Relaxed surfaces of Cd2FeSbO6 (P21/c)

Miller indices refer to the conventional cell with roughly a = 5.4 Å, b = 5.5 Å, c = 9.5 Å, beta = 124.8°. A slab's termination, or an adsorbate's site, needn't be the most stable one. Unless it was free, the lattice is the bulk crystal's, which may come from another functional.

A (11-3) slab (16 Cd, 8 Fe, 48 O and 8 Sb atoms), relaxed in r2SCAN:
80
Lattice="7.6851 0 0 -0.1314 10.9416 0 0 0 24.9699" pbc="T T F"
O 0.247 1.684 7.387
O 3.96 3.596 7.436
O 4.004 9.155 7.44
O 0.223 7.22 7.543
Cd 5.923 2.68 7.904
O 5.736 5.69 7.854
Cd 5.821 8.032 8.059
O 5.692 0.468 8.2
Cd 1.875 2.84 8.207
Cd 2.038 8.127 8.194
Fe 0.076 0.195 8.441
O 1.793 10.424 8.354
O 1.976 5.164 8.533
Sb 3.958 5.208 8.522
Fe -0.047 5.649 8.468
Sb 3.761 10.744 8.518
O 7.366 3.733 9.29
O 3.908 7.042 9.307
O 3.38 1.532 9.372
O 6.987 9.337 9.52
O 0.279 1.024 10.162
O 4.34 4.303 10.158
O 7.396 6.442 10.191
O 3.991 9.919 10.251
O 1.77 8.316 10.559
Fe 3.764 2.623 11.023
Sb 7.604 2.762 11.032
O 1.85 3.249 11.016
Cd 1.854 10.743 11.025
Fe 3.667 8.076 11.098
Sb 7.544 8.203 11.087
Cd 5.852 10.837 11.092
O 5.703 2.147 11.177
Cd 1.591 5.468 11.285
Cd 5.578 5.616 11.409
O 5.625 8.026 11.603
O 7.266 4.365 12.125
O 3.4 6.393 12.148
O 0.098 9.863 12.155
O 3.237 1.087 12.291
O 0.365 7.053 12.681
O 0.202 1.747 12.825
O 4.021 3.775 12.847
O 3.374 9.218 12.817
O 5.663 0.114 13.369
Cd 5.709 2.524 13.562
Cd 2.011 2.672 13.688
O 5.585 5.993 13.795
Fe 7.62 0.064 13.874
Sb 3.684 5.378 13.941
Fe 7.523 5.517 13.95
Cd 5.305 8.244 13.88
Cd 1.617 8.339 13.947
Sb 3.612 10.879 13.885
O 1.753 4.891 13.957
O 1.702 10.766 14.413
O 7.166 9.163 14.722
O 3.893 1.697 14.782
O 6.947 3.837 14.814
O 3.324 7.116 14.81
O 4.169 9.744 15.452
O 0.222 6.608 15.601
O 7.38 1.097 15.666
O 3.922 4.407 15.682
O 1.626 2.975 16.439
Fe 3.651 2.49 16.505
Sb 7.329 2.931 16.45
Fe 3.526 7.945 16.531
Sb 7.395 8.337 16.455
O 1.679 8.658 16.618
Cd 1.565 0.014 16.778
Cd 1.728 5.299 16.763
O 5.596 7.673 16.773
Cd 5.468 0.106 16.913
O 5.552 2.449 17.119
Cd 5.365 5.46 17.067
O 3.381 0.919 17.43
O 7.328 4.543 17.536
O 7.154 9.926 17.533
O 3.356 6.455 17.584

A (001) slab (16 Cd, 8 Fe, 48 O and 8 Sb atoms), relaxed in r2SCAN with the first 28 atoms held:
80
Lattice="7.6851 0 0 0.1586 7.6922 0 0 0 28.4104" pbc="T T F"
O 7.39 1.88 12.621
O 2.059 3.425 12.598
O 3.627 5.726 12.621
O 5.981 7.271 12.598
Fe 0.12 3.804 13.032
Sb 3.963 3.804 13.032
Sb 0.199 7.65 13.032
Fe 4.042 7.65 13.032
O 4.298 1.882 13.443
O 0.535 5.728 13.443
O 1.944 0.337 13.467
O 5.866 4.183 13.467
O 7.187 0.198 14.944
O 3.424 4.044 14.944
Cd 2.228 1.998 14.984
Cd 5.981 2.089 14.957
O 0.363 3.245 14.998
Cd 6.15 5.844 14.984
Cd 2.218 5.935 14.957
O 4.285 7.091 14.998
O 1.982 0.318 16.498
O 4.315 1.839 16.471
O 5.904 4.164 16.498
O 0.552 5.685 16.471
Sb 0.134 3.79 16.909
Fe 3.976 3.79 16.909
Fe 0.213 7.636 16.909
Sb 4.056 7.636 16.909
O 7.22 0.103 7.219
O 0.249 3.258 7.249
O 3.457 3.949 7.219
O 4.171 7.104 7.249
Cd 6.12 1.944 7.389
Cd 2.172 2.191 7.399
Cd 2.356 5.79 7.389
Cd 6.094 6.037 7.399
O 1.959 0.422 8.708
O 4.351 1.846 8.674
O 5.881 4.268 8.708
O 0.587 5.692 8.674
Fe 3.96 3.827 9.087
Fe 0.197 7.673 9.087
Sb 0.094 3.821 9.15
Sb 4.016 7.667 9.15
O 7.323 1.93 9.602
O 2.003 3.414 9.581
O 3.56 5.776 9.602
O 5.925 7.26 9.581
O 3.633 0.529 11.055
Cd 5.692 1.669 11.131
Cd 1.757 1.757 11.096
O 4.502 3.568 11.12
O 7.555 4.375 11.055
Cd 1.929 5.515 11.131
Cd 5.679 5.603 11.096
O 0.739 7.414 11.12
O 7.413 1.899 17.382
O 2.043 3.435 17.362
O 3.65 5.745 17.382
O 5.965 7.281 17.362
O 3.622 0.502 18.817
O 4.554 3.485 18.832
O 7.543 4.349 18.817
O 0.791 7.331 18.832
Cd 1.788 1.813 18.931
Cd 5.71 5.659 18.931
Cd 5.81 1.621 18.969
Cd 2.046 5.467 18.969
O 7.605 1.847 20.446
O 2.117 3.548 20.425
O 3.842 5.693 20.446
O 6.039 7.394 20.425
Fe 3.779 0.037 20.713
Sb 4.064 3.698 20.711
Fe 7.701 3.883 20.713
Sb 0.301 7.544 20.711
O 1.99 0.215 21.226
O 4.274 1.83 21.179
O 5.911 4.061 21.226
O 0.511 5.676 21.179

A (10-1) slab (16 Cd, 8 Fe, 48 O and 8 Sb atoms), relaxed in r2SCAN:
80
Lattice="7.7537 0 0 0.0002 10.9861 0 0 0 24.6214" pbc="T T F"
O 0.108 1.77 7.397
O 3.882 1.815 7.413
O 0.108 7.263 7.397
O 3.882 7.308 7.413
O 5.809 5.229 7.611
O 5.809 10.723 7.611
Cd 5.927 2.861 7.918
Cd 5.928 8.354 7.918
Cd 1.941 2.829 8.073
Cd 1.941 8.322 8.073
Fe 7.667 0.207 8.313
O 2.111 5.134 8.289
Fe 7.667 5.7 8.313
O 2.111 10.627 8.289
Sb 4.028 0.131 8.355
Sb 4.028 5.624 8.355
O 4.314 3.879 9.327
O 7.513 3.888 9.284
O 4.315 9.372 9.327
O 7.513 9.381 9.284
O 7.414 1.058 10.02
O 7.414 6.551 10.02
O 4.278 1.012 10.066
O 4.278 6.505 10.066
O 1.99 2.478 10.348
O 1.99 7.971 10.348
Sb 0.09 2.788 10.904
Fe 3.938 2.817 10.922
Sb 0.09 8.281 10.904
Fe 3.938 8.309 10.922
Cd 2.037 0.266 11.019
Cd 5.893 5.257 11.007
Cd 2.037 5.759 11.02
Cd 5.893 10.75 11.007
O 5.925 2.998 11.446
O 5.926 8.491 11.446
O 0.534 4.403 11.967
O 0.534 9.896 11.967
O 3.536 4.415 12.069
O 3.536 9.908 12.069
O 0.489 1.667 12.554
O 0.489 7.16 12.554
O 3.494 1.658 12.655
O 3.494 7.151 12.655
O 5.852 0.253 13.175
O 5.852 5.746 13.175
Cd 5.885 2.511 13.615
Cd 1.988 3.017 13.597
Cd 5.885 8.004 13.615
Cd 1.988 8.51 13.597
Sb 3.935 0.044 13.719
Fe 0.087 0.072 13.699
Sb 3.936 5.537 13.719
Fe 0.087 5.565 13.699
O 2.036 5.228 14.275
O 2.036 10.721 14.275
O 4.364 3.807 14.605
O 7.5 3.763 14.554
O 4.364 9.3 14.605
O 7.5 9.256 14.554
O 4.266 1.142 15.342
O 7.451 1.142 15.293
O 4.266 6.635 15.342
O 7.451 6.635 15.293
O 1.907 2.385 16.336
Sb 7.75 2.882 16.265
Fe 4.118 2.958 16.311
O 1.907 7.878 16.336
Sb 7.75 8.375 16.265
Fe 4.118 8.451 16.311
Cd 2.087 0.085 16.551
Cd 2.087 5.578 16.551
Cd 5.854 0.12 16.707
Cd 5.854 5.613 16.707
O 5.979 2.487 17.026
O 5.979 7.98 17.026
O 3.919 4.519 17.229
O 0.145 4.567 17.206
O 3.919 10.012 17.229
O 0.146 10.06 17.206
